Relaxed crystal structures

Cs2CdSnSe4 (C2/c), relaxed in r2SCAN+rVV10:
{"group": "C2/c", "cell": {"a": 11.654, "b": 11.649, "c": 16.892, "beta": 98.37}, "sites": [["Cs", "8f", 0.4719, 0.18, 0.1073], ["Cs", "8f", 0.2118, 0.0692, 0.6102], ["Sn", "8f", 0.3964, 0.1967, 0.8419], ["Cd", "8f", 0.1374, 0.0499, 0.3283], ["Se", "4e", 0, 0.9056, 0.25], ["Se", "4e", 0, 0.4353, 0.25], ["Se", "8f", 0.1905, 0.4464, 0.0716], ["Se", "8f", 0.2558, 0.1849, 0.241], ["Se", "8f", 0.4527, 0.3113, 0.5695]]}

Cs2CdSiSe4 (C2/c), relaxed in r2SCAN+rVV10:
{"group": "C2/c", "cell": {"a": 11.352, "b": 11.426, "c": 16.543, "beta": 98.15}, "sites": [["Cs", "8f", 0.4717, 0.1764, 0.1075], ["Cs", "8f", 0.2103, 0.0646, 0.6039], ["Si", "8f", 0.4018, 0.1974, 0.838], ["Cd", "8f", 0.1399, 0.0511, 0.3252], ["Se", "4e", 0, 0.9011, 0.25], ["Se", "4e", 0, 0.4177, 0.25], ["Se", "8f", 0.177, 0.4368, 0.0832], ["Se", "8f", 0.2446, 0.1979, 0.2343], ["Se", "8f", 0.464, 0.3039, 0.5768]]}

Ag2Cd3SiSe6 (Cc), relaxed in r2SCAN+rVV10:
{"group": "Cc", "cell": {"a": 13.201, "b": 7.428, "c": 14.942, "beta": 125.24}, "sites": [["Ag", "4a", 0.985, 0.3608, 0.9925], ["Ag", "4a", 0.2817, 0.749, 0.7842], ["Cd", "4a", 0.0433, -0.0935, 0.8532], ["Cd", "4a", 0.8225, 0.8354, 0.9855], ["Cd", "4a", 0.194, 0.8668, 0.1904], ["Si", "4a", 0.0077, 0.4785, 0.7487], ["Se", "4a", 0.0072, 0.0053, 0.0017], ["Se", "4a", 0.2546, 0.0136, 0.8839], ["Se", "4a", 0.1301, 0.4818, 0.6877], ["Se", "4a", 0.8779, 0.7193, 0.6704], ["Se", "4a", 0.9059, 0.2126, 0.6989], ["Se", "4a", 0.1229, 0.5238, 0.9318]]}

K2CdSiSe4 (Pca21), relaxed in r2SCAN+rVV10:
{"group": "Pca2_1", "cell": {"a": 13.443, "b": 6.686, "c": 20.445}, "sites": [["K", "4a", 0.0633, 0.5078, 0.055], ["K", "4a", 0.9493, 1.0065, 0.9352], ["K", "4a", 0.2755, 0.6104, 0.1844], ["K", "4a", 0.7475, 0.8958, 0.8226], ["Si", "4a", 0.0132, 0.0061, 0.1852], ["Si", "4a", 0.7355, 0.4421, 0.9301], ["Cd", "4a", 0.9982, 0.5016, 0.8059], ["Cd", "4a", 0.264, 0.0551, 0.0627], ["Se", "4a", 0.3281, 0.402, 0.0079], ["Se", "4a", 0.6792, 0.1371, 0.965], ["Se", "4a", 0.4341, 0.8748, 0.0948], ["Se", "4a", 0.5981, 0.6285, 0.908], ["Se", "4a", 0.9596, 0.1212, 0.2842], ["Se", "4a", 0.0116, 0.3294, 0.6893], ["Se", "4a", 0.1741, 0.1149, 0.1748], ["Se", "4a", 0.8157, 0.3779, 0.8346]]}

Cs2CdSiSe4 (Pca21), relaxed in r2SCAN+rVV10:
{"group": "Pca2_1", "cell": {"a": 13.954, "b": 6.851, "c": 21.664}, "sites": [["Cs", "4a", 0.052, 0.5379, 0.06], ["Cs", "4a", 0.9481, 0.9746, 0.9263], ["Cs", "4a", 0.2638, 0.6066, 0.1807], ["Cs", "4a", 0.7404, 0.8852, 0.8098], ["Si", "4a", 0.0052, 0.0129, 0.1808], ["Si", "4a", 0.7324, 0.4309, 0.9304], ["Cd", "4a", 0.9949, 0.4841, 0.8085], ["Cd", "4a", 0.2561, 0.0617, 0.057], ["Se", "4a", 0.3082, 0.4178, 0.0102], ["Se", "4a", 0.6908, 0.1195, 0.9583], ["Se", "4a", 0.4268, 0.9119, 0.0914], ["Se", "4a", 0.594, 0.5975, 0.9089], ["Se", "4a", 0.9627, 0.1579, 0.2717], ["Se", "4a", 0.0237, 0.308, 0.7013], ["Se", "4a", 0.1604, 0.1049, 0.1616], ["Se", "4a", 0.8163, 0.3883, 0.8406]]}

Cs2CdSiSe4 (Fddd), relaxed in r2SCAN+rVV10:
{"group": "Fddd", "origin": 2, "cell": {"a": 6.384, "b": 13.709, "c": 25.235}, "sites": [["Si", "8a", 0.125, 0.125, 0.125], ["Cd", "8b", 0.125, 0.125, 0.625], ["Cs", "16g", 0.125, 0.125, 0.4472], ["Se", "32h", 0.9159, 0.2207, 0.1776]]}

Cs2CdGeS4 (Pca21), relaxed in r2SCAN+rVV10:
{"group": "Pca2_1", "cell": {"a": 13.565, "b": 6.653, "c": 20.98}, "sites": [["Cs", "4a", 0.0477, 0.5315, 0.06], ["Cs", "4a", 0.953, 0.9767, 0.9275], ["Cs", "4a", 0.2656, 0.6001, 0.1815], ["Cs", "4a", 0.739, 0.8924, 0.8098], ["Ge", "4a", 0.0063, 0.0119, 0.1815], ["Ge", "4a", 0.7335, 0.4332, 0.9308], ["Cd", "4a", 0.9946, 0.4848, 0.8088], ["Cd", "4a", 0.2562, 0.0601, 0.0575], ["S", "4a", 0.3063, 0.41, 0.0114], ["S", "4a", 0.6942, 0.1209, 0.9601], ["S", "4a", 0.4245, 0.9146, 0.0925], ["S", "4a", 0.5934, 0.5936, 0.9076], ["S", "4a", 0.9648, 0.1614, 0.2725], ["S", "4a", 0.0205, 0.3103, 0.7029], ["S", "4a", 0.1619, 0.1006, 0.1607], ["S", "4a", 0.8186, 0.3943, 0.8408]]}

CsRbCdSiSe4 (Pca21), relaxed in r2SCAN+rVV10:
{"group": "Pca2_1", "cell": {"a": 13.79, "b": 6.902, "c": 21.11}, "sites": [["Rb", "4a", 0.0528, 0.512, 0.059], ["Rb", "4a", 0.9505, 0.9983, 0.9306], ["Cs", "4a", 0.2655, 0.6107, 0.1794], ["Cs", "4a", 0.7466, 0.883, 0.8175], ["Si", "4a", 0.0096, 0.0099, 0.1819], ["Si", "4a", 0.7324, 0.4354, 0.9318], ["Cd", "4a", 0.9942, 0.4946, 0.8071], ["Cd", "4a", 0.26, 0.0609, 0.0584], ["Se", "4a", 0.3177, 0.4036, 0.0075], ["Se", "4a", 0.6804, 0.1381, 0.9659], ["Se", "4a", 0.4309, 0.9056, 0.091], ["Se", "4a", 0.5929, 0.6017, 0.9096], ["Se", "4a", 0.9635, 0.144, 0.2764], ["Se", "4a", 0.016, 0.3128, 0.6967], ["Se", "4a", 0.1643, 0.117, 0.1647], ["Se", "4a", 0.8174, 0.3754, 0.8412]]}

CsRbCdSiSe4 (Pca21), relaxed in r2SCAN:
{"group": "Pca2_1", "cell": {"a": 14.008, "b": 6.999, "c": 21.177}, "sites": [["Rb", "4a", 0.0484, 0.5062, 0.059], ["Rb", "4a", 0.9548, 1.0012, 0.932], ["Cs", "4a", 0.2672, 0.6068, 0.1805], ["Cs", "4a", 0.7467, 0.8905, 0.8189], ["Si", "4a", 0.0101, 0.0094, 0.183], ["Si", "4a", 0.7329, 0.4408, 0.9327], ["Cd", "4a", 0.9935, 0.4962, 0.8079], ["Cd", "4a", 0.2592, 0.056, 0.0596], ["Se", "4a", 0.316, 0.3936, 0.0071], ["Se", "4a", 0.6813, 0.1493, 0.9686], ["Se", "4a", 0.4294, 0.9085, 0.0932], ["Se", "4a", 0.5952, 0.602, 0.9088], ["Se", "4a", 0.9644, 0.146, 0.2767], ["Se", "4a", 0.0122, 0.31, 0.6981], ["Se", "4a", 0.1623, 0.1159, 0.1649], ["Se", "4a", 0.8186, 0.3796, 0.8432]]}

CsRbCdSiSe4 (C2/c), relaxed in r2SCAN+rVV10:
{"group": "C2/c", "cell": {"a": 11.455, "b": 11.144, "c": 16.168, "beta": 97.52}, "sites": [["Rb", "8f", 0.4656, 0.1742, 0.1066], ["Cs", "8f", 0.2121, 0.0715, 0.6037], ["Si", "8f", 0.4022, 0.1941, 0.8407], ["Cd", "8f", 0.1384, 0.0493, 0.326], ["Se", "4e", 0, 0.8942, 0.25], ["Se", "4e", 0, 0.4233, 0.25], ["Se", "8f", 0.1733, 0.4471, 0.0798], ["Se", "8f", 0.243, 0.1977, 0.2305], ["Se", "8f", 0.4657, 0.3028, 0.573]]}

CsRbCdSiSe4 (I222), relaxed in r2SCAN+rVV10:
{"group": "I222", "cell": {"a": 8.301, "b": 8.44, "c": 6.858}, "sites": [["Cd", "2a", 0, 0, 0], ["Cs", "2b", 0.5, 0, 0], ["Si", "2c", 0, 0, 0.5], ["Rb", "2d", 0, 0.5, 0], ["Se", "8k", 0.1553, 0.1498, 0.2908]]}

Cs2CdGeSe4 (C2/c), relaxed in r2SCAN+rVV10:
{"group": "C2/c", "cell": {"a": 11.453, "b": 11.456, "c": 16.699, "beta": 98.25}, "sites": [["Cs", "8f", 0.4698, 0.1787, 0.1065], ["Cs", "8f", 0.2103, 0.066, 0.6061], ["Ge", "8f", 0.4004, 0.1964, 0.8389], ["Cd", "8f", 0.1391, 0.0511, 0.326], ["Se", "4e", 0, 0.9022, 0.25], ["Se", "4e", 0, 0.4252, 0.25], ["Se", "8f", 0.1808, 0.4417, 0.0799], ["Se", "8f", 0.2484, 0.1942, 0.2364], ["Se", "8f", 0.4602, 0.3062, 0.5747]]}

Cs2CdGeTe4 (C2/c), relaxed in r2SCAN+rVV10:
{"group": "C2/c", "cell": {"a": 12.302, "b": 12.151, "c": 17.938, "beta": 98.9}, "sites": [["Cs", "8f", 0.4627, 0.1858, 0.1022], ["Cs", "8f", 0.2088, 0.0662, 0.6104], ["Ge", "8f", 0.4024, 0.1897, 0.8398], ["Cd", "8f", 0.1401, 0.0557, 0.3246], ["Te", "4e", 0, 0.9042, 0.25], ["Te", "4e", 0, 0.4376, 0.25], ["Te", "8f", 0.1784, 0.4544, 0.0776], ["Te", "8f", 0.2512, 0.1951, 0.2353], ["Te", "8f", 0.4504, 0.3019, 0.5734]]}

Cs2CdGeSe4 (I-42m), relaxed in r2SCAN+rVV10:
{"group": "I-42m", "cell": {"a": 8.518, "c": 7.009}, "sites": [["Cs", "4c", 0, 0.5, 0], ["Cd", "2a", 0, 0, 0], ["Ge", "2b", 0, 0, 0.5], ["Se", "8i", 0.1527, 0.1527, 0.2823]]}

Cs2CdGeSe4 (C2/c), relaxed in r2SCAN+rVV10:
{"group": "C2/c", "cell": {"a": 11.539, "b": 11.282, "c": 16.933, "beta": 101.66}, "sites": [["Cs", "8f", 0.4647, 0.1871, 0.096], ["Cs", "8f", 0.2162, 0.053, 0.6105], ["Cd", "8f", 0.1009, 0.3219, 0.1755], ["Ge", "8f", 0.1426, 0.0675, 0.3386], ["Se", "4e", 0, 0.4749, 0.25], ["Se", "4e", 0, 0.9427, 0.25], ["Se", "8f", 0.2633, 0.9259, 0.4193], ["Se", "8f", 0.2555, 0.1792, 0.2663], ["Se", "8f", 0.0467, 0.1774, 0.4244]]}
